Relaxed structures from a DFT study of these cases:
- bis(ethylcyclopentadienyl)ruthenium adsorbed on a full inhibitor layer of ethanol (bound by EtOH → C2H5O* + ½ H2; 5.7 per nm²) on bare Ru(0001)
- the reaction Ru(EtCp)2 → C14H17Ru* + H* (by C-H scission; Ru(EtCp)2 = bis(ethylcyclopentadienyl)ruthenium) at a full inhibitor layer of ethanol (bound by EtOH → C2H5O* + ½ H2; 5.7 per nm²) on bare Ru(0001)
- the reaction [C2H5O]* + Ru(EtCp)2 → EtCp* + [C2H5O]Ru(EtCp) (Ru(EtCp)2 = bis(ethylcyclopentadienyl)ruthenium) at a full inhibitor layer of ethanol (bound by EtOH → C2H5O* + ½ H2; 5.7 per nm²) on bare Ru(0001)
- bis(ethylcyclopentadienyl)ruthenium adsorbed on a full inhibitor layer of ethanol (bound by EtOH → C2H5O* + ½ H2; 5.7 per nm²), less one molecule per cell, on bare Ru(0001)
- the reaction Ru(EtCp)2 → C14H17Ru* + H* (by C-H scission; Ru(EtCp)2 = bis(ethylcyclopentadienyl)ruthenium) at a full inhibitor layer of ethanol (bound by EtOH → C2H5O* + ½ H2; 5.7 per nm²), less one molecule per cell, on bare Ru(0001)
- the reaction [C2H5O]* + Ru(EtCp)2 → EtCp* + [C2H5O]Ru(EtCp) (Ru(EtCp)2 = bis(ethylcyclopentadienyl)ruthenium) at a full inhibitor layer of ethanol (bound by EtOH → C2H5O* + ½ H2; 5.7 per nm²), less one molecule per cell, on bare Ru(0001)

They can include metastable forms and reference structures, such as a clean host or a free molecule. Learned potentials proposed many of the starting structures, and made any amorphous part.

A slab (C32H63O9Ru101), relaxed in r2SCAN+rVV10 with the first 50 atoms held:
205
Lattice="13.485 0 0 -6.7425 11.6784 0 0 0 30" pbc="T T F"
Ru 0 1.557 6
Ru 2.697 1.557 6
Ru 5.394 1.557 6
Ru 8.091 1.557 6
Ru 10.788 1.557 6
Ru -1.349 3.893 6
Ru 1.348 3.893 6
Ru 4.045 3.893 6
Ru 6.742 3.893 6
Ru 9.439 3.893 6
Ru -2.697 6.229 6
Ru 0 6.229 6
Ru 2.697 6.229 6
Ru 5.394 6.229 6
Ru 8.091 6.229 6
Ru -4.046 8.564 6
Ru -1.349 8.564 6
Ru 1.348 8.564 6
Ru 4.045 8.564 6
Ru 6.742 8.564 6
Ru -5.394 10.9 6
Ru -2.697 10.9 6
Ru 0 10.9 6
Ru 2.697 10.9 6
Ru 5.394 10.9 6
Ru 1.348 0.779 8.126
Ru 4.045 0.779 8.126
Ru 6.742 0.779 8.126
Ru 9.439 0.779 8.126
Ru 12.136 0.779 8.126
Ru 0 3.114 8.126
Ru 2.697 3.114 8.126
Ru 5.394 3.114 8.126
Ru 8.091 3.114 8.126
Ru 10.788 3.114 8.126
Ru -1.349 5.45 8.126
Ru 1.348 5.45 8.126
Ru 4.045 5.45 8.126
Ru 6.742 5.45 8.126
Ru 9.439 5.45 8.126
Ru -2.697 7.786 8.126
Ru 0 7.786 8.126
Ru 2.697 7.786 8.126
Ru 5.394 7.786 8.126
Ru 8.091 7.786 8.126
Ru -4.046 10.121 8.126
Ru -1.349 10.121 8.126
Ru 1.348 10.121 8.126
Ru 4.045 10.121 8.126
Ru 6.742 10.121 8.126
Ru 2.681 1.546 10.242
Ru 0.019 1.555 10.249
Ru -1.349 3.904 10.245
Ru 4.052 3.902 10.24
Ru 9.444 3.889 10.249
Ru 0.003 6.226 10.245
Ru 8.102 6.239 10.242
Ru -4.053 8.552 10.244
Ru -1.332 8.565 10.237
Ru 6.742 8.561 10.218
Ru -2.69 10.908 10.249
Ru -0.008 10.893 10.248
Ru 2.708 10.892 10.245
Ru 10.774 1.55 10.25
Ru 5.401 1.555 10.253
Ru 8.09 1.571 10.259
Ru 1.346 3.895 10.262
Ru 6.742 3.879 10.255
Ru -2.69 6.217 10.258
Ru 2.7 6.229 10.267
Ru 5.389 6.22 10.275
Ru 1.347 8.562 10.277
Ru 4.042 8.567 10.27
Ru -5.399 10.918 10.281
Ru 5.389 10.895 10.278
Ru 6.776 0.745 12.305
Ru 4.053 0.819 12.3
Ru 9.391 0.766 12.307
Ru 12.127 0.818 12.287
Ru -0.031 3.119 12.301
Ru 2.747 3.112 12.295
Ru 5.353 3.101 12.311
Ru 10.834 3.087 12.303
Ru 8.113 3.163 12.324
Ru 1.388 5.431 12.295
Ru 6.762 5.418 12.295
Ru 9.413 5.426 12.292
Ru -1.317 5.51 12.332
Ru 4.037 5.477 12.302
Ru -0.001 7.724 12.338
Ru -2.731 7.815 12.264
Ru 2.704 7.754 12.308
Ru 5.395 7.767 12.307
Ru 8.045 7.795 12.296
Ru -4.004 10.113 12.283
Ru -1.391 10.093 12.313
Ru 1.32 10.137 12.297
Ru 6.739 10.078 12.292
Ru 1.341 0.765 12.383
Ru 4.024 10.11 12.374
O -1.341 2.378 13.842
O 6.723 8.48 13.842
O -2.694 9.314 13.846
O 8.066 -0.001 13.864
O 4.024 2.378 13.868
O 8.269 4.66 13.92
O -0.792 6.648 14.052
O 1.366 0.828 14.365
O 4.063 10.065 14.373
H 1.033 5.711 14.477
H 3.333 8.151 14.713
H 2.153 9.447 14.842
H 6.589 11.181 14.833
H -5.263 10.52 14.884
H -3.068 5.964 15.03
C 0.098 6.072 14.984
H 3.662 4.742 15.081
C 3.206 9.207 15.06
C -5.855 11.422 15.116
H 6.362 1.492 15.226
H 6.641 6.218 15.21
C 7.954 0.059 15.282
C -1.314 2.496 15.262
C 3.832 2.603 15.267
C 8.749 4.613 15.264
C 6.66 8.366 15.263
C -2.613 9.333 15.265
H -1.457 11.13 15.316
H 7.965 2.197 15.374
H 9.406 3.741 15.36
H 5.306 4.161 15.385
H -0.369 5.18 15.417
H 5.045 6.945 15.362
H -3.197 11.394 15.42
H 2.778 2.403 15.478
H -1.591 3.527 15.514
H 8.9 6.754 15.471
H 11.459 0.488 15.599
H 10.199 1.72 15.557
H -0.281 2.326 15.576
C 4.254 4.004 15.639
C 9.511 5.865 15.637
H 0.851 7.981 15.577
H -1.8 8.661 15.555
H 6.045 9.194 15.621
H 0.602 10.886 15.61
C 7.338 1.369 15.701
C 6.086 7.033 15.678
H 7.676 8.496 15.654
H -3.553 8.928 15.662
C -2.383 10.744 15.747
H 2.214 11.616 15.698
H 4.429 1.864 15.814
C 11.218 1.513 15.892
H 7.887 4.464 15.926
C 0.483 7.068 16.05
H 1.529 4.145 16.467
C 0.96 0.017 16.61
C 3.437 9.275 16.564
H 4.111 4.186 16.708
H 9.793 5.829 16.694
H 1.26 6.653 16.696
H -0.38 7.318 16.674
H 7.221 1.417 16.788
H 6.14 6.918 16.765
H 4.413 8.88 16.845
H -2.309 10.776 16.838
H 1.984 0.24 16.916
H 0.336 0.862 16.899
H 3.383 10.31 16.91
H 11.253 1.596 16.982
H 2.674 8.697 17.089
H -6.123 10.817 17.164
C 1.229 3.796 17.443
H -0.76 4.783 17.755
H 2.923 2.463 18.05
C 0.017 4.129 18.124
H 3.76 6.58 18.213
C 1.967 2.906 18.28
H 1.371 7.667 18.815
C 3.189 6.397 19.111
Ru 1.713 4.8 19.319
C -0.007 3.442 19.381
C 1.922 6.973 19.43
C 1.208 2.686 19.468
H -1.066 6.702 19.743
H 11.562 2.782 20.006
H -0.563 8.359 20.078
C 3.566 5.544 20.192
H 1.501 2.055 20.293
H 4.475 4.967 20.258
C -1.133 3.453 20.367
H -1.575 4.453 20.389
C -0.847 7.412 20.544
C 1.502 6.482 20.707
H -1.761 7.587 21.113
C 2.527 5.596 21.172
C 0.262 6.878 21.445
H -0.404 1.989 21.796
C -0.724 3.032 21.773
H -0.103 6.017 22.012
H 0.107 3.643 22.132
H 2.518 5.066 22.113
H 0.521 7.641 22.19
H -1.557 3.137 22.469

A slab (C32H63O9Ru101), relaxed in r2SCAN+rVV10 with the first 50 atoms held:
205
Lattice="13.485 0 0 -6.7425 11.6784 0 0 0 30" pbc="T T F"
Ru 0 1.557 6
Ru 2.697 1.557 6
Ru 5.394 1.557 6
Ru 8.091 1.557 6
Ru 10.788 1.557 6
Ru -1.349 3.893 6
Ru 1.348 3.893 6
Ru 4.045 3.893 6
Ru 6.742 3.893 6
Ru 9.439 3.893 6
Ru -2.697 6.229 6
Ru 0 6.229 6
Ru 2.697 6.229 6
Ru 5.394 6.229 6
Ru 8.091 6.229 6
Ru -4.046 8.564 6
Ru -1.349 8.564 6
Ru 1.348 8.564 6
Ru 4.045 8.564 6
Ru 6.742 8.564 6
Ru -5.394 10.9 6
Ru -2.697 10.9 6
Ru 0 10.9 6
Ru 2.697 10.9 6
Ru 5.394 10.9 6
Ru 1.348 0.779 8.126
Ru 4.045 0.779 8.126
Ru 6.742 0.779 8.126
Ru 9.439 0.779 8.126
Ru 12.136 0.779 8.126
Ru 0 3.114 8.126
Ru 2.697 3.114 8.126
Ru 5.394 3.114 8.126
Ru 8.091 3.114 8.126
Ru 10.788 3.114 8.126
Ru -1.349 5.45 8.126
Ru 1.348 5.45 8.126
Ru 4.045 5.45 8.126
Ru 6.742 5.45 8.126
Ru 9.439 5.45 8.126
Ru -2.697 7.786 8.126
Ru 0 7.786 8.126
Ru 2.697 7.786 8.126
Ru 5.394 7.786 8.126
Ru 8.091 7.786 8.126
Ru -4.046 10.121 8.126
Ru -1.349 10.121 8.126
Ru 1.348 10.121 8.126
Ru 4.045 10.121 8.126
Ru 6.742 10.121 8.126
Ru 0.018 1.547 10.245
Ru 2.68 1.548 10.245
Ru 10.776 1.549 10.249
Ru -1.353 3.904 10.241
Ru 4.054 3.903 10.242
Ru 0.004 6.226 10.221
Ru 8.103 6.239 10.244
Ru -4.051 8.55 10.241
Ru -1.333 8.563 10.249
Ru 6.744 8.559 10.218
Ru -0.006 10.896 10.247
Ru 2.708 10.89 10.245
Ru 5.401 1.555 10.254
Ru 8.089 1.571 10.259
Ru 1.355 3.9 10.275
Ru 6.741 3.878 10.255
Ru 9.439 3.887 10.25
Ru -2.696 6.218 10.268
Ru 2.7 6.22 10.268
Ru 5.387 6.221 10.279
Ru 1.345 8.564 10.272
Ru 4.047 8.569 10.269
Ru -5.396 10.914 10.283
Ru -2.69 10.908 10.253
Ru 5.389 10.893 10.279
Ru 6.778 0.75 12.306
Ru 4.048 0.824 12.3
Ru 9.393 0.766 12.305
Ru 12.128 0.815 12.288
Ru -0.033 3.095 12.281
Ru 2.75 3.116 12.295
Ru 5.354 3.099 12.314
Ru 10.836 3.087 12.299
Ru 8.106 3.164 12.326
Ru 6.759 5.419 12.294
Ru 9.42 5.424 12.299
Ru -1.333 5.464 12.3
Ru 1.346 5.455 12.329
Ru 4.025 5.479 12.307
Ru -2.723 7.813 12.288
Ru 0.016 7.753 12.317
Ru 2.727 7.77 12.299
Ru 5.397 7.765 12.314
Ru 8.052 7.793 12.298
Ru -3.998 10.107 12.287
Ru -1.383 10.079 12.313
Ru 1.322 10.139 12.3
Ru 6.743 10.076 12.291
Ru 1.344 0.761 12.382
Ru 4.031 10.119 12.374
O -1.338 2.386 13.846
O -0.046 6.171 13.825
O 6.735 8.482 13.844
O 4.019 2.386 13.876
O 8.247 4.654 13.924
O -2.678 9.302 13.865
O 1.319 11.674 13.864
O 1.379 0.85 14.364
O 4.098 10.135 14.374
H 3.476 8.205 14.765
H 2.225 9.429 14.869
H -5.239 10.552 14.924
H 6.613 11.212 14.892
H -3.177 5.991 14.985
H 3.789 4.776 15.115
C 3.29 9.253 15.091
C -5.826 11.461 15.146
H 6.355 1.483 15.232
C -0.075 6.048 15.245
H 6.648 6.224 15.229
H -1.473 11.217 15.195
C 7.939 0.038 15.281
C -1.329 2.517 15.262
C 3.846 2.629 15.274
H 9.398 3.707 15.331
H 5.41 4.099 15.339
C 8.727 4.572 15.264
C 6.695 8.373 15.266
C -2.556 9.381 15.278
H -3.215 11.421 15.346
H 7.961 2.172 15.415
H 5.064 6.974 15.392
H 10.195 1.703 15.521
H 2.782 2.507 15.495
H -1.621 3.546 15.507
H 0.106 4.995 15.488
H 1.951 6.678 15.478
H 11.476 0.498 15.604
H -0.295 2.359 15.588
C 4.362 4 15.638
H -1.085 6.31 15.581
H 0.764 7.984 15.581
H 7.719 8.493 15.638
H -1.699 8.763 15.582
H 6.097 9.212 15.631
H 0.582 10.861 15.593
C 7.324 1.342 15.717
C 9.476 5.819 15.677
H 8.834 6.699 15.651
C 6.11 7.05 15.697
H -3.462 8.952 15.726
C -2.367 10.822 15.683
H 2.194 11.587 15.704
H 4.394 1.856 15.823
C 11.209 1.52 15.884
H 7.871 4.391 15.926
C 0.961 6.944 15.858
C 1.025 0.094 16.632
C 3.517 9.371 16.593
H 4.283 4.17 16.715
H 9.871 5.699 16.691
H 7.192 1.369 16.802
H 6.17 6.941 16.785
H -2.258 10.925 16.766
H 2.048 0.365 16.898
H 0.369 0.918 16.917
H 0.966 6.859 16.948
H 4.522 9.054 16.877
H 3.394 10.408 16.916
H 11.211 1.611 16.974
H 1.681 4.531 17.054
H 2.804 8.753 17.143
H -6.005 10.895 17.219
H 3.388 6.486 17.491
H -1.324 7.009 17.721
H 0.556 9.078 17.822
H -0.272 3.141 17.866
C 1.597 4.214 18.097
H 2.15 3.268 18.162
H -0.457 4.859 18.252
H -3.644 7.738 18.268
H -2.555 9.131 18.287
C 0.137 3.968 18.451
C 3.195 6.234 18.523
C -1.578 7.248 18.758
C -2.789 8.186 18.781
C 0.518 8.801 18.865
C 2.295 5.213 18.968
H -1.836 6.306 19.249
C -0.401 7.865 19.441
H 0.019 3.72 19.508
H 4.548 7.623 19.643
C 3.818 6.829 19.661
Ru 1.681 7.188 19.796
H -3.084 8.413 19.807
H 2.127 10.062 19.778
C 1.341 9.332 19.903
C 2.355 5.2 20.399
C 3.3 6.184 20.825
C -0.125 7.818 20.845
H 1.805 4.536 21.048
C 0.941 8.724 21.132
H -0.656 7.212 21.566
H 3.57 6.403 21.847
H 1.372 8.912 22.103

A slab (C18H45O9Ru100), relaxed in r2SCAN+rVV10 with the first 50 atoms held:
172
Lattice="13.485 0 0 -6.7425 11.6784 0 0 0 25" pbc="T T F"
Ru 0 1.557 6
Ru 2.697 1.557 6
Ru 5.394 1.557 6
Ru 8.091 1.557 6
Ru 10.788 1.557 6
Ru -1.349 3.893 6
Ru 1.348 3.893 6
Ru 4.045 3.893 6
Ru 6.742 3.893 6
Ru 9.439 3.893 6
Ru -2.697 6.229 6
Ru 0 6.229 6
Ru 2.697 6.229 6
Ru 5.394 6.229 6
Ru 8.091 6.229 6
Ru -4.046 8.564 6
Ru -1.349 8.564 6
Ru 1.348 8.564 6
Ru 4.045 8.564 6
Ru 6.742 8.564 6
Ru -5.394 10.9 6
Ru -2.697 10.9 6
Ru 0 10.9 6
Ru 2.697 10.9 6
Ru 5.394 10.9 6
Ru 1.348 0.779 8.126
Ru 4.045 0.779 8.126
Ru 6.742 0.779 8.126
Ru 9.439 0.779 8.126
Ru 12.136 0.779 8.126
Ru 0 3.114 8.126
Ru 2.697 3.114 8.126
Ru 5.394 3.114 8.126
Ru 8.091 3.114 8.126
Ru 10.788 3.114 8.126
Ru -1.349 5.45 8.126
Ru 1.348 5.45 8.126
Ru 4.045 5.45 8.126
Ru 6.742 5.45 8.126
Ru 9.439 5.45 8.126
Ru -2.697 7.786 8.126
Ru 0 7.786 8.126
Ru 2.697 7.786 8.126
Ru 5.394 7.786 8.126
Ru 8.091 7.786 8.126
Ru -4.046 10.121 8.126
Ru -1.349 10.121 8.126
Ru 1.348 10.121 8.126
Ru 4.045 10.121 8.126
Ru 6.742 10.121 8.126
Ru 0.017 1.547 10.245
Ru 2.68 1.547 10.245
Ru 10.776 1.549 10.249
Ru -1.352 3.906 10.243
Ru 4.054 3.903 10.242
Ru 9.439 3.888 10.25
Ru 0.004 6.226 10.223
Ru 8.103 6.239 10.244
Ru -4.051 8.55 10.241
Ru 6.745 8.559 10.218
Ru -0.007 10.896 10.248
Ru 2.708 10.891 10.244
Ru 5.401 1.555 10.253
Ru 8.089 1.571 10.258
Ru 1.355 3.9 10.276
Ru 6.74 3.878 10.255
Ru -2.693 6.217 10.271
Ru 2.7 6.22 10.268
Ru 5.388 6.22 10.278
Ru -1.332 8.562 10.251
Ru 1.344 8.562 10.274
Ru 4.047 8.569 10.268
Ru -5.396 10.914 10.282
Ru -2.69 10.908 10.253
Ru 5.389 10.893 10.278
Ru 6.777 0.749 12.305
Ru 4.048 0.825 12.3
Ru 9.394 0.767 12.304
Ru 12.125 0.814 12.287
Ru -0.031 3.095 12.283
Ru 2.751 3.112 12.294
Ru 5.355 3.102 12.314
Ru 10.837 3.087 12.3
Ru 8.108 3.161 12.324
Ru 6.762 5.417 12.296
Ru 9.42 5.423 12.298
Ru -1.323 5.469 12.308
Ru 1.345 5.458 12.33
Ru 4.028 5.476 12.306
Ru -2.721 7.813 12.288
Ru 0.018 7.752 12.32
Ru 2.727 7.767 12.3
Ru 5.398 7.765 12.31
Ru 8.051 7.794 12.299
Ru -4 10.106 12.286
Ru -1.384 10.081 12.315
Ru 1.319 10.142 12.298
Ru 6.74 10.076 12.291
Ru 1.341 0.76 12.38
Ru 4.026 10.116 12.372
O -1.343 2.382 13.845
O 6.724 8.487 13.842
O 8.058 0.001 13.863
O 4.017 2.381 13.878
O 8.238 4.653 13.917
O -0.021 6.157 13.859
O -2.685 9.3 13.86
O 1.364 0.843 14.361
O 4.055 10.094 14.373
H 3.364 8.17 14.683
H 2.152 9.432 14.825
H -5.258 10.544 14.92
H 6.595 11.207 14.883
H -3.182 5.998 14.998
C 3.21 9.215 15.048
H 3.622 4.745 15.054
C -5.845 11.454 15.141
H 6.337 1.49 15.213
H 6.613 6.23 15.203
C 7.921 0.045 15.279
C -1.368 2.496 15.264
C 3.792 2.612 15.271
C 8.693 4.609 15.267
C -0.022 5.931 15.268
C 6.65 8.378 15.263
C -2.575 9.35 15.276
H -1.491 11.191 15.266
H 10.151 1.686 15.447
H 7.941 2.182 15.398
H 9.362 3.747 15.374
H 5.256 4.181 15.443
H 0.192 4.869 15.427
H 5.024 6.971 15.363
H -3.236 11.388 15.378
H 2.733 2.415 15.46
H -1.664 3.523 15.511
H 8.8 6.751 15.524
H 11.423 0.475 15.567
H -0.345 2.331 15.615
C 4.193 4.018 15.645
C 9.432 5.872 15.648
H -1.031 6.144 15.642
H 2.001 6.583 15.556
H -1.72 8.726 15.57
H 6.034 9.21 15.613
H 0.559 10.871 15.585
C 7.304 1.353 15.703
C 6.067 7.049 15.677
H 7.663 8.507 15.661
H -3.484 8.909 15.704
C -2.396 10.781 15.719
H 2.171 11.592 15.712
C 11.15 1.496 15.845
H 4.38 1.881 15.837
H 0.787 7.855 15.773
H 7.824 4.448 15.918
C 1.004 6.798 15.949
C 1.001 0.086 16.627
C 3.427 9.273 16.555
H 4.001 4.203 16.706
H 9.763 5.817 16.69
H 7.169 1.389 16.788
H 6.122 6.929 16.763
H 4.41 8.898 16.838
H -2.316 10.851 16.807
H 2.023 0.362 16.895
H 0.342 0.906 16.912
H 11.115 1.577 16.936
H 3.348 10.304 16.907
H 1.005 6.612 17.026
H 2.675 8.675 17.073
H -6.025 10.886 17.213

A slab (C32H63O9Ru101), relaxed in r2SCAN+rVV10 with the first 50 atoms held:
205
Lattice="13.485 0 0 -6.7425 11.6784 0 0 0 30" pbc="T T F"
Ru 0 1.557 6
Ru 2.697 1.557 6
Ru 5.394 1.557 6
Ru 8.091 1.557 6
Ru 10.788 1.557 6
Ru -1.349 3.893 6
Ru 1.348 3.893 6
Ru 4.045 3.893 6
Ru 6.742 3.893 6
Ru 9.439 3.893 6
Ru -2.697 6.229 6
Ru 0 6.229 6
Ru 2.697 6.229 6
Ru 5.394 6.229 6
Ru 8.091 6.229 6
Ru -4.046 8.564 6
Ru -1.349 8.564 6
Ru 1.348 8.564 6
Ru 4.045 8.564 6
Ru 6.742 8.564 6
Ru -5.394 10.9 6
Ru -2.697 10.9 6
Ru 0 10.9 6
Ru 2.697 10.9 6
Ru 5.394 10.9 6
Ru 1.348 0.779 8.126
Ru 4.045 0.779 8.126
Ru 6.742 0.779 8.126
Ru 9.439 0.779 8.126
Ru 12.136 0.779 8.126
Ru 0 3.114 8.126
Ru 2.697 3.114 8.126
Ru 5.394 3.114 8.126
Ru 8.091 3.114 8.126
Ru 10.788 3.114 8.126
Ru -1.349 5.45 8.126
Ru 1.348 5.45 8.126
Ru 4.045 5.45 8.126
Ru 6.742 5.45 8.126
Ru 9.439 5.45 8.126
Ru -2.697 7.786 8.126
Ru 0 7.786 8.126
Ru 2.697 7.786 8.126
Ru 5.394 7.786 8.126
Ru 8.091 7.786 8.126
Ru -4.046 10.121 8.126
Ru -1.349 10.121 8.126
Ru 1.348 10.121 8.126
Ru 4.045 10.121 8.126
Ru 6.742 10.121 8.126
Ru 5.394 1.548 10.247
Ru 0.008 1.553 10.241
Ru 2.681 1.551 10.238
Ru 8.087 1.571 10.245
Ru -1.354 3.903 10.242
Ru 4.047 3.905 10.234
Ru 0.002 6.223 10.228
Ru -4.049 8.552 10.24
Ru 6.751 8.565 10.219
Ru -0.005 10.896 10.241
Ru 2.706 10.891 10.237
Ru 10.782 1.55 10.253
Ru 1.353 3.9 10.269
Ru 6.758 3.886 10.26
Ru 9.433 3.902 10.268
Ru -2.712 6.216 10.271
Ru 2.694 6.221 10.276
Ru 5.399 6.212 10.26
Ru 8.101 6.217 10.262
Ru -1.335 8.567 10.252
Ru 1.35 8.565 10.27
Ru 4.039 8.571 10.26
Ru -5.398 10.916 10.275
Ru -2.686 10.906 10.257
Ru 5.385 10.902 10.271
Ru 6.771 0.737 12.299
Ru 1.35 0.775 12.342
Ru 4.048 0.815 12.295
Ru 9.378 0.776 12.293
Ru 12.132 0.827 12.295
Ru -0.041 3.094 12.29
Ru 2.735 3.109 12.279
Ru 5.343 3.056 12.317
Ru 8.142 3.096 12.315
Ru 10.797 3.082 12.302
Ru -1.313 5.476 12.294
Ru 1.32 5.456 12.321
Ru 4.045 5.474 12.325
Ru -2.694 7.839 12.284
Ru 0.026 7.754 12.306
Ru 2.708 7.788 12.292
Ru 5.415 7.797 12.27
Ru 8.044 7.803 12.289
Ru -4.029 10.121 12.273
Ru -1.386 10.083 12.325
Ru 1.333 10.138 12.298
Ru 6.741 10.09 12.281
Ru 6.662 5.468 12.395
Ru 9.442 5.461 12.378
Ru 4.022 10.112 12.37
H 6.759 3.78 13.251
O 1.331 11.672 13.849
O -1.306 2.348 13.863
O 4.008 2.355 13.872
O -0.015 6.162 13.87
O 6.798 8.632 13.851
O -2.45 9.191 13.94
O 1.255 0.858 14.301
H 4.573 5.266 14.293
C 5.605 5.747 14.277
O 9.396 5.609 14.354
O 4.104 10.113 14.358
H 5.403 6.798 14.505
H -2.311 4.715 14.849
H 3.639 8.156 14.822
H -5.03 10.598 14.756
H 2.291 9.282 14.894
H 3.016 0.057 15.017
H 9.763 3.671 14.951
H -0.81 8.506 14.964
C 10.112 4.703 15.139
H -4.428 8.869 15.116
C 3.371 9.197 15.111
C -4.816 11.614 15.108
H 2.781 4.354 15.206
C -1.841 8.818 15.176
C 8.04 0.021 15.272
C -1.161 2.273 15.285
C 3.967 2.568 15.29
H 6.672 4.124 15.264
C 0.07 5.901 15.273
C 6.925 8.709 15.277
H 11.429 0.324 15.429
H 6.433 1.44 15.389
H 8.044 2.167 15.437
H 1.848 2.855 15.36
H 0.232 4.825 15.395
H 2.125 6.489 15.366
H -0.142 1.936 15.474
C 6.373 5.156 15.471
H 7.313 5.705 15.546
H 8.506 7.26 15.514
H 4.884 3.081 15.579
H -2.386 7.949 15.568
H 6.657 9.727 15.573
H 0.707 10.841 15.61
H 2.322 11.57 15.62
H 10.304 1.669 15.686
H -1.286 3.281 15.69
C 2.753 3.372 15.683
H -0.894 6.159 15.726
H 6.189 8.035 15.73
C 8.319 8.318 15.698
H -1.473 10.869 15.691
C 7.448 1.314 15.773
H 3.966 1.589 15.783
C 11.321 1.317 15.873
C 1.193 6.683 15.902
H 0.997 7.756 15.866
C -1.86 9.962 16.164
H 4.149 6.843 16.521
H -2.87 10.163 16.516
C 1.491 0.083 16.559
C 9.975 5.025 16.618
C 3.608 9.393 16.604
H -6.335 11.649 16.642
H 2.735 3.519 16.767
C 5.601 5.166 16.767
H -3.133 6.03 16.831
H 8.479 8.541 16.754
H 7.418 1.314 16.867
H 8.931 4.979 16.937
H 1.326 6.381 16.944
H 4.648 9.196 16.871
H 3.372 10.416 16.9
H 1.763 1.065 16.953
H 11.466 1.243 16.956
H -1.234 9.725 17.029
C 4.503 6.014 17.111
H 10.549 4.31 17.215
H 2.976 8.716 17.185
H -4.782 11.001 17.187
H 6.441 3.39 17.836
C 5.713 4.188 17.811
H 8.726 7.023 18.233
H 6.792 8.928 18.239
C 3.93 5.557 18.337
Ru 5.976 6.153 18.726
C 4.68 4.419 18.772
H 3.082 5.991 18.846
C 7.922 7.119 18.946
C 6.902 8.12 18.947
H 9.119 4.752 19.556
H 4.496 3.84 19.665
C 7.706 6.242 20.055
C 6.048 7.869 20.063
H 5.177 8.446 20.337
C 8.597 5.106 20.449
H 7.102 3.545 20.46
C 6.542 6.715 20.745
C 7.873 3.945 21.12
H 9.373 5.488 21.125
H 8.57 3.143 21.369
H 6.101 6.269 21.624
H 7.389 4.26 22.047
